Relaxed structures: Im-3m Na(110) on Fm-3m VH2(111)

5 cells of Na(110) on 8 of VH2(111), with [1-10] along [10-1]; the film is strained by +0.0% and −2.1% in the plane and +1.5% along its normal. The learned potential PET-MAD placed the film on the substrate, for up to three pairs of terminations. DFT then relaxed up to 6 Å on each side of the interface, with the rest of the substrate held and the rest of the film rigid, and the same atoms of each slab alone.

The interface (H64Na20V32), relaxed in r2SCAN+rVV10:
116
Lattice="-5.9139 0 0 2.9569 -10.2432 0 0 0 33.6" pbc="T T F"
H -2.957 -8.546 6.952
H 0 -8.546 6.952
H -1.478 -5.985 6.952
H 1.479 -5.985 6.952
H -2.957 -3.424 6.952
H 0 -3.424 6.952
H -4.435 -0.864 6.952
H -1.478 -0.864 6.952
V -1.477 -7.691 7.72
V 1.48 -7.691 7.72
V -2.956 -5.13 7.72
V 0.001 -5.13 7.72
V -4.434 -2.569 7.72
V -1.477 -2.569 7.72
V -2.956 -0.009 7.72
V 0.001 -0.009 7.72
H -1.48 -9.398 8.246
H 1.477 -9.398 8.246
H -2.958 -6.837 8.246
H -0.001 -6.837 8.246
H -4.437 -4.277 8.246
H -1.48 -4.277 8.246
H -2.958 -1.716 8.246
H -0.001 -1.716 8.246
H -1.48 -7.685 9.46
H 1.477 -7.685 9.46
H -2.959 -5.124 9.46
H -0.002 -5.124 9.46
H -4.437 -2.563 9.46
H -1.48 -2.563 9.46
H -2.959 -0.002 9.46
H -0.002 -0.002 9.46
V -1.481 -9.391 10.068
V 1.476 -9.391 10.068
V -2.959 -6.83 10.068
V -0.003 -6.83 10.068
V -4.438 -4.269 10.068
V -1.481 -4.269 10.068
V -2.959 -1.708 10.068
V -0.003 -1.708 10.068
H -2.96 -8.539 10.659
H -0.003 -8.539 10.659
H -1.481 -5.978 10.659
H 1.476 -5.978 10.659
H -2.96 -3.417 10.659
H -0.003 -3.417 10.659
H -4.438 -0.856 10.659
H -1.481 -0.856 10.659
H -1.481 -9.395 11.877
H 1.474 -9.389 11.877
H -2.958 -6.829 11.878
H -0.003 -6.83 11.876
H -4.439 -4.271 11.88
H -1.482 -4.268 11.876
H -2.96 -1.712 11.878
H -0.002 -1.707 11.876
V -2.958 -8.537 12.466
V -0.004 -8.539 12.474
V -1.481 -5.975 12.474
V 1.477 -5.978 12.472
V -2.964 -3.419 12.475
V 0 -3.415 12.472
V -4.435 -0.859 12.476
V -1.483 -0.853 12.467
H -1.481 -7.682 13.075
H 1.476 -7.685 13.065
H -2.96 -5.124 13.083
H 0 -5.121 13.071
H -4.437 -2.564 13.09
H -1.482 -2.561 13.056
H -2.959 -0.002 13.084
H -0.001 -0.001 13.06
H -2.96 -8.524 14.285
H 0.008 -8.544 14.291
H -1.495 -5.989 14.292
H 1.478 -5.954 14.292
H -2.961 -3.4 14.294
H 0.013 -3.423 14.291
H -4.441 -0.85 14.294
H -1.486 -0.851 14.284
V 2.943 -10.231 14.819
V -1.467 -7.702 14.844
V 1.479 -7.657 14.826
V -0.026 -5.138 14.837
V -1.459 -2.563 14.813
V -2.953 -5.1 14.856
V -4.439 -2.549 14.87
V -2.961 -0.006 14.859
H 1.478 -9.371 15.624
H -2.949 -6.823 15.624
H -4.451 -4.269 15.62
H -1.485 -9.404 15.666
H -0.007 -6.839 15.677
H -1.473 -4.256 15.673
H -2.941 -1.713 15.65
H -0.008 -1.688 15.657
Na 0.783 -8.629 17.72
Na -2.074 -6.481 17.731
Na -5.023 -0.52 17.719
Na 0.856 -4.456 17.792
Na -2.17 -2.533 17.758
Na -2.061 -8.62 20.707
Na 0.895 -6.579 20.727
Na -2.064 -0.425 20.724
Na -2.061 -4.529 20.772
Na -5.021 -2.469 20.778
Na 0.886 -8.619 23.79
Na -2.071 -6.57 23.79
Na 0.886 -4.522 23.79
Na -2.071 -2.473 23.79
Na -5.028 -0.424 23.79
Na -2.071 -8.615 26.788
Na 0.886 -6.566 26.788
Na -2.071 -4.518 26.788
Na -5.028 -2.469 26.788
Na -2.071 -0.42 26.788

The strained slab of Im-3m Na(110) alone (Na20), relaxed in r2SCAN+rVV10:
20
Lattice="-5.9139 0 0 2.9569 -10.2432 0 0 0 22.4" pbc="T T F"
Na 0.886 -8.613 6.702
Na -2.071 -6.564 6.702
Na 0.886 -4.515 6.702
Na -2.071 -2.467 6.702
Na -5.028 -0.418 6.702
Na -2.071 -8.613 9.703
Na 0.886 -6.564 9.703
Na -2.071 -4.515 9.703
Na -5.028 -2.467 9.703
Na -2.071 -0.418 9.703
Na 0.887 -8.618 12.7
Na -2.07 -6.569 12.7
Na 0.887 -4.521 12.7
Na -2.07 -2.472 12.7
Na -5.027 -0.423 12.7
Na -2.07 -8.614 15.698
Na 0.887 -6.565 15.698
Na -2.07 -4.517 15.698
Na -5.027 -2.468 15.698
Na -2.07 -0.419 15.698
